Relaxed structures: bilayer CrSbS4

The layers stand free in vacuum.

One layer alone (1 Cr, 4 S and 1 Sb atoms), relaxed in r2SCAN+rVV10:
6
Lattice="3.5415 0 0 0 6.1071 0 0 0 22.68" pbc="T T F"
S 1.771 1.813 12.802
S 0 5.004 12.902
Sb 0 2.921 14.241
Cr 1.771 5.974 14.241
S 0 0.838 15.581
S 1.771 4.029 15.681
